Relaxed structures from a DFT study of self-trapped holes (a peroxide at charge +2) in amorphous In-Ga-Zn oxide (In:Ga:Zn = 1:1:4)

They can include metastable forms and reference structures, such as a clean host or a free molecule. Learned potentials proposed many of the starting structures, and made any amorphous part.

A periodic cell (Ga12In12O84Zn48, charge +2), relaxed in r2SCAN:
156
Lattice="12.4919 0 0 0 12.4919 0 0 0 12.4919" pbc="T T T"
Ga 2.505 2.095 0.076
O 2.944 4.669 0.144
Zn 0.57 7.085 0.124
O 1.95 0.342 0.214
Zn 5.402 10.84 0.215
O 5.673 0.271 0.393
O 9.64 5.949 0.36
In 7.447 6.335 0.395
Zn 3.838 6.429 0.388
O 5.41 7.476 0.373
O 6.467 4.538 0.508
O 11.331 0.92 0.788
O 8.568 2.152 0.839
O 9.592 9.045 0.96
O 8.393 11.783 1.018
Zn 2.765 11.346 1.321
Zn 11.511 9.845 1.424
Zn 0.456 0.294 1.532
Ga 7.401 3.339 1.567
O 3.268 2.426 1.765
O 0.881 10.857 1.824
In 9.668 0.693 1.949
Zn 4.919 1.187 1.906
Ga 3.085 4.246 1.926
O 0.238 6.661 2.018
Zn 10.18 5.287 2.104
Zn 5.526 8.298 2.122
O 5.661 10.231 2.073
O 7.316 7.323 2.22
O 3.821 5.951 2.367
Ga 8.887 8.283 2.485
Zn 7.415 11.082 2.5
O 6.082 2.549 2.604
O 3.597 12.425 2.732
O 8.429 4.366 2.759
O 10.782 11.682 2.938
O 0.727 1.448 3.147
O 1.774 4.428 3.211
In 1.938 6.654 3.168
O 9.787 6.87 3.163
O 11.637 9.164 3.292
O 2.22 8.722 3.41
Ga 0.852 9.906 3.432
Zn 0.221 3.279 3.499
Zn 11.602 7.253 3.544
O 8.398 9.71 3.563
Zn 4.874 11.274 3.589
Zn 2.652 1.396 3.686
O 11.082 4.32 3.667
Zn 7.675 5.913 3.688
O 9.109 1.454 3.831
O 6.586 12.229 3.845
Zn 12.101 0.095 4.025
Zn 9.48 3.267 4.026
O 5.099 8.223 4.064
Zn 10.201 10.309 4.149
Zn 4.752 6.311 4.172
Ga 5.72 3.272 4.254
O 6.071 5.033 4.48
Zn 6.853 8.928 4.635
O 3.955 2.849 4.676
Ga 7.641 0.835 4.813
O 0.679 11.058 4.827
Zn 3.448 8.888 4.93
O 2.934 6.292 5.006
O 7.79 7.284 5.003
Zn 2.539 4.242 5.139
O 3.958 10.799 5.254
O 6.91 2.441 5.418
O 0.588 3.622 5.536
O 11.661 6.983 5.513
O 2.309 1.01 5.699
O 11.652 0.671 5.792
In 11.512 4.949 5.854
Zn 2.24 11.573 5.886
O 10.393 9.984 6.083
O 8.607 0.022 6.188
O 9.638 3.741 6.183
O 6.766 10.006 6.21
Zn 0.657 1.837 6.334
Zn 3.961 1.758 6.35
O 2.482 8.479 6.551
Ga 5.284 10.99 6.559
Zn 11.902 11.207 6.6
Ga 10.879 8.236 6.666
O 5.314 0.333 6.805
Ga 10.107 0.853 6.784
Zn 8.503 10.641 6.798
Zn 7.658 3.441 6.909
Ga 2.792 6.666 6.907
In 7.573 6.85 6.889
O 2.852 4.708 7.042
O 10.152 2.727 7.158
O 1.138 11.242 7.535
O 6.842 5.017 7.635
O 9.441 7.552 7.562
O 4.404 6.665 7.848
Zn 4.784 4.636 7.931
O 11.987 4.982 7.993
O 4.461 10.234 8.047
O 4.551 2.605 8.098
Zn 1.356 4.144 8.101
O 11.995 8.561 8.12
Ga 5.971 1.335 8.244
In 1.521 9.241 8.213
O 10.883 12.409 8.172
O 7.619 2.067 8.271
O 0.573 2.224 8.28
Zn 5.086 8.438 8.421
O 6.945 7.74 8.642
Zn 11.387 3.226 8.699
O 1.733 7.008 8.682
O 8.382 10.469 8.716
Zn 0.599 0.247 8.776
Zn 3.855 11.727 8.966
In 12.152 6.729 9.265
In 8.921 8.538 9.447
O 2.585 0.464 9.535
Zn 3.066 2.455 9.543
O 5.608 0.03 9.55
Zn 9.874 11.675 9.617
In 7.058 5.799 9.698
O 2.352 4.331 9.766
In 3.343 6.307 9.933
Zn 7.175 11.415 9.933
O 5.138 5.096 10.111
In 8.465 2.456 10.182
O 8.629 4.569 10.184
O 4.348 8.213 10.228
O 1.486 9.917 10.218
O 10.594 2.736 10.342
O 10.325 7.184 10.265
O 8.555 0.294 10.623
O 12.409 12.158 10.582
O 10.071 10.062 10.758
Zn 12.073 10.116 10.895
Zn 10.213 5.235 11.073
O 7.628 7.362 11.088
Zn 1.944 11.768 11.055
Zn 5.191 0.994 11.175
O 6.638 2.338 11.156
O 12.287 5.716 11.19
Zn 5.971 8.473 11.253
Zn 2.881 9.006 11.326
In 11.826 1.498 11.423
O 3.869 2.362 11.352
Zn 1.315 4.543 11.44
O 6.846 10.217 11.475
Zn 5.335 3.776 11.556
O 2.36 7.193 11.8
O 0.903 2.746 11.953
Zn 10.377 7.769 12.15
Zn 8.75 10.379 12.222
O 3.516 10.599 12.189
Zn 7.563 0.753 12.366
O 12.098 8.787 12.361

A periodic cell (Ga12In12O84Zn48, charge +2), relaxed in HSE06:
156
Lattice="12.4919 0 0 0 12.4919 0 0 0 12.4919" pbc="T T T"
Ga 2.497 2.103 0.073
Zn 0.583 7.075 0.114
O 1.939 0.354 0.226
O 2.906 4.678 0.154
Zn 5.396 10.851 0.219
O 5.678 0.279 0.389
O 9.622 5.957 0.355
In 7.435 6.335 0.395
Zn 3.827 6.433 0.392
O 5.41 7.47 0.382
O 6.484 4.535 0.503
O 11.322 0.938 0.791
O 8.564 2.145 0.858
O 9.601 9.042 0.954
O 8.404 11.781 1.03
Zn 2.751 11.356 1.322
Zn 11.545 9.782 1.407
Zn 0.44 0.298 1.541
Ga 7.402 3.338 1.571
O 3.258 2.443 1.757
O 0.87 10.854 1.828
Zn 4.909 1.204 1.891
Ga 3.058 4.256 1.924
In 9.67 0.69 1.953
O 0.265 6.689 2.027
Zn 10.153 5.29 2.104
Zn 5.535 8.311 2.123
O 5.658 10.241 2.075
O 7.324 7.324 2.209
O 3.802 5.955 2.365
Ga 8.891 8.281 2.471
Zn 7.413 11.08 2.508
O 6.077 2.558 2.6
O 3.6 12.436 2.728
O 8.425 4.369 2.76
O 10.778 11.723 2.978
O 0.722 1.456 3.153
O 1.77 4.443 3.22
In 1.948 6.668 3.176
O 9.79 6.878 3.153
O 11.636 9.17 3.285
O 2.203 8.729 3.433
Ga 0.843 9.918 3.439
Zn 0.223 3.293 3.506
Zn 11.598 7.257 3.544
O 8.403 9.697 3.552
Zn 4.879 11.297 3.592
Zn 2.646 1.396 3.687
O 11.079 4.325 3.679
Zn 7.655 5.918 3.679
O 9.1 1.468 3.819
O 6.597 12.234 3.853
Zn 9.483 3.272 4.022
Zn 12.105 0.112 4.053
O 5.104 8.221 4.064
Zn 10.2 10.313 4.139
Ga 5.717 3.271 4.249
Zn 4.742 6.316 4.167
O 6.057 5.03 4.458
Zn 6.867 8.911 4.645
O 3.958 2.854 4.68
Ga 7.65 0.844 4.809
O 0.675 11.061 4.832
Zn 3.449 8.893 4.934
O 2.929 6.304 5.01
O 7.784 7.262 5.019
Zn 2.54 4.252 5.14
O 3.962 10.802 5.256
O 6.908 2.444 5.412
O 0.586 3.633 5.545
O 11.649 6.97 5.515
O 2.315 1.01 5.701
O 11.659 0.683 5.818
In 11.516 4.947 5.857
Zn 2.235 11.575 5.888
O 10.4 9.976 6.08
O 8.617 0.035 6.182
O 9.664 3.727 6.208
O 6.774 10.024 6.192
Zn 0.67 1.847 6.341
Zn 3.972 1.754 6.343
O 2.502 8.48 6.573
Ga 5.29 10.988 6.553
Zn 11.896 11.214 6.614
Ga 10.881 8.233 6.661
O 5.307 0.327 6.82
Ga 10.111 0.853 6.793
Zn 8.505 10.654 6.799
Zn 7.656 3.431 6.914
Ga 2.797 6.668 6.914
In 7.598 6.833 6.899
O 2.851 4.718 7.04
O 10.14 2.728 7.157
O 1.139 11.228 7.54
O 6.853 5.018 7.633
O 9.445 7.557 7.557
Zn 4.781 4.635 7.944
O 4.399 6.659 7.861
O 11.982 4.977 7.995
O 4.495 10.233 8.046
O 4.552 2.601 8.102
Zn 1.357 4.161 8.102
O 12.001 8.536 8.112
Ga 5.964 1.332 8.249
In 1.507 9.229 8.207
O 10.87 12.386 8.168
O 7.608 2.063 8.276
O 0.594 2.223 8.287
Zn 5.097 8.431 8.425
O 6.962 7.722 8.638
Zn 11.396 3.208 8.696
O 1.727 7 8.682
O 8.371 10.454 8.717
Zn 0.624 0.238 8.788
Zn 3.879 11.721 8.969
In 12.151 6.718 9.259
In 8.92 8.533 9.431
O 2.598 0.447 9.546
Zn 3.066 2.45 9.549
O 5.612 0.037 9.559
Zn 9.854 11.667 9.614
In 7.064 5.788 9.693
O 2.365 4.342 9.76
In 3.343 6.315 9.925
Zn 7.167 11.402 9.943
O 5.145 5.11 10.112
In 8.464 2.444 10.173
O 8.628 4.553 10.164
O 10.32 7.184 10.241
O 4.356 8.206 10.227
O 1.488 9.913 10.198
O 10.584 2.675 10.318
O 8.541 0.285 10.624
O 12.412 12.161 10.589
O 10.064 10.049 10.749
Zn 12.072 10.111 10.874
Zn 10.183 5.26 11.069
O 7.624 7.334 11.086
Zn 1.946 11.772 11.067
Zn 5.199 1.011 11.178
O 6.652 2.341 11.15
O 12.28 5.719 11.175
Zn 5.977 8.454 11.259
Zn 2.885 9.012 11.305
In 11.821 1.49 11.429
O 3.867 2.369 11.358
Zn 1.307 4.535 11.421
Zn 5.355 3.777 11.543
O 6.838 10.207 11.484
O 2.372 7.193 11.784
O 0.901 2.733 11.924
Zn 10.365 7.775 12.125
Zn 8.746 10.378 12.225
O 3.505 10.605 12.191
O 12.101 8.766 12.329
Zn 7.574 0.751 12.376

A periodic cell (Ga12In12O84Zn48, charge +1, net moment 1 μB), relaxed in HSE06:
156
Lattice="12.4919 0 0 0 12.4919 0 0 0 12.4919" pbc="T T T"
Ga 2.486 2.09 0.104
Zn 0.593 7.036 0.08
O 2.853 4.663 0.187
O 1.942 0.334 0.256
O 9.625 6.038 0.329
In 7.438 6.325 0.341
Zn 5.407 10.843 0.269
O 5.666 0.276 0.436
Zn 3.823 6.398 0.392
O 5.383 7.477 0.383
O 6.438 4.549 0.467
O 11.293 0.861 0.775
O 8.536 2.153 0.828
O 9.648 9.067 0.928
O 8.444 11.803 1.064
Zn 2.757 11.352 1.349
Zn 11.625 9.665 1.359
Ga 7.367 3.347 1.53
Zn 0.409 0.267 1.562
O 3.255 2.436 1.788
O 0.86 10.819 1.821
Zn 4.934 1.232 1.945
In 9.668 0.787 2.006
Ga 3.033 4.247 1.954
O 0.249 6.728 2.014
Zn 10.172 5.323 2.059
Zn 5.542 8.311 2.12
O 5.682 10.243 2.138
O 7.336 7.361 2.15
O 3.778 5.949 2.377
Ga 8.906 8.316 2.417
Zn 7.445 11.114 2.523
O 6.07 2.624 2.639
O 8.393 4.458 2.594
O 3.609 12.441 2.753
O 0.708 1.465 3.142
O 10.725 11.836 3.095
O 1.739 4.428 3.242
In 1.908 6.651 3.201
O 9.719 6.909 3.216
O 11.623 9.164 3.265
Ga 0.836 9.907 3.45
Zn 0.14 3.299 3.508
O 11.038 4.338 3.547
O 2.2 8.714 3.454
Zn 7.673 5.939 3.58
Zn 11.568 7.225 3.566
O 8.408 9.687 3.555
Zn 4.917 11.355 3.635
Zn 2.628 1.419 3.675
O 9.076 1.685 3.807
O 6.642 12.3 3.841
Zn 12.11 0.159 4.117
Zn 9.301 3.542 4.124
O 5.141 8.19 4.087
Zn 10.212 10.344 4.142
Zn 4.709 6.275 4.17
Ga 5.787 3.303 4.337
O 6.124 5.096 4.478
Zn 6.821 9.053 4.633
O 4.001 2.922 4.719
Ga 7.729 0.892 4.815
O 0.696 11.064 4.822
Zn 3.457 8.883 4.944
O 2.928 6.287 5.012
O 7.62 7.305 5.023
Zn 2.446 4.234 5.156
O 3.973 10.793 5.267
O 6.945 2.439 5.495
O 0.439 3.655 5.538
O 11.752 6.929 5.497
O 2.309 1.055 5.677
O 9.151 4.791 5.75
O 11.718 0.647 5.907
In 11.265 4.892 5.912
Zn 2.24 11.613 5.874
O 8.727 0.028 6.128
O 10.446 9.948 6.062
O 6.812 10.146 6.151
Zn 3.967 1.787 6.348
Zn 0.656 1.898 6.356
Ga 11.003 8.223 6.603
O 2.552 8.441 6.591
Ga 5.287 10.991 6.586
Zn 11.903 11.21 6.656
In 7.989 6.303 6.795
Zn 8.56 10.693 6.799
O 5.229 0.318 6.877
Ga 10.158 0.904 6.884
Ga 2.779 6.612 6.922
Zn 8.101 3.286 6.952
O 2.765 4.674 7.036
O 10.054 2.691 7.168
O 9.545 7.506 7.429
O 1.192 11.21 7.536
O 6.892 4.772 7.676
Zn 4.838 4.573 7.904
O 4.391 6.555 7.857
O 11.913 4.947 8.026
O 4.525 2.588 8.132
Zn 1.275 4.151 8.13
O 12.045 8.541 8.108
O 4.576 10.155 8.07
In 1.558 9.211 8.21
O 10.874 12.262 8.184
Ga 5.949 1.335 8.272
O 7.624 1.94 8.336
O 0.587 2.192 8.32
O 7.073 7.508 8.403
Zn 5.221 8.3 8.36
Zn 11.276 3.1 8.62
O 1.726 6.972 8.68
O 8.335 10.387 8.708
Zn 0.657 0.214 8.788
Zn 3.904 11.663 8.961
In 12.14 6.692 9.227
In 8.863 8.434 9.291
O 5.602 0.011 9.584
O 2.63 0.405 9.554
Zn 3.041 2.431 9.554
In 7.042 5.724 9.639
Zn 9.836 11.594 9.615
O 2.331 4.314 9.772
In 3.349 6.272 9.905
Zn 7.152 11.37 9.951
O 5.129 5.079 10.123
In 8.463 2.397 10.203
O 8.603 4.521 10.23
O 10.282 7.149 10.16
O 4.397 8.171 10.165
O 1.541 9.905 10.193
O 10.572 2.652 10.353
O 12.457 12.14 10.6
O 8.544 0.203 10.665
O 10.08 9.993 10.747
Zn 12.097 10.116 10.833
O 7.57 7.319 11.009
Zn 10.183 5.247 11.065
Zn 1.975 11.761 11.085
Zn 5.176 0.974 11.204
O 6.638 2.295 11.169
O 12.262 5.713 11.169
Zn 5.962 8.461 11.261
Zn 2.936 8.986 11.281
In 11.814 1.458 11.431
O 3.846 2.344 11.376
Zn 1.274 4.5 11.42
Zn 5.346 3.74 11.523
O 6.837 10.203 11.526
O 2.396 7.172 11.758
O 0.88 2.708 11.967
Zn 10.344 7.843 12.003
O 12.133 8.725 12.247
Zn 8.785 10.436 12.211
O 3.523 10.567 12.23
Zn 7.567 0.719 12.397
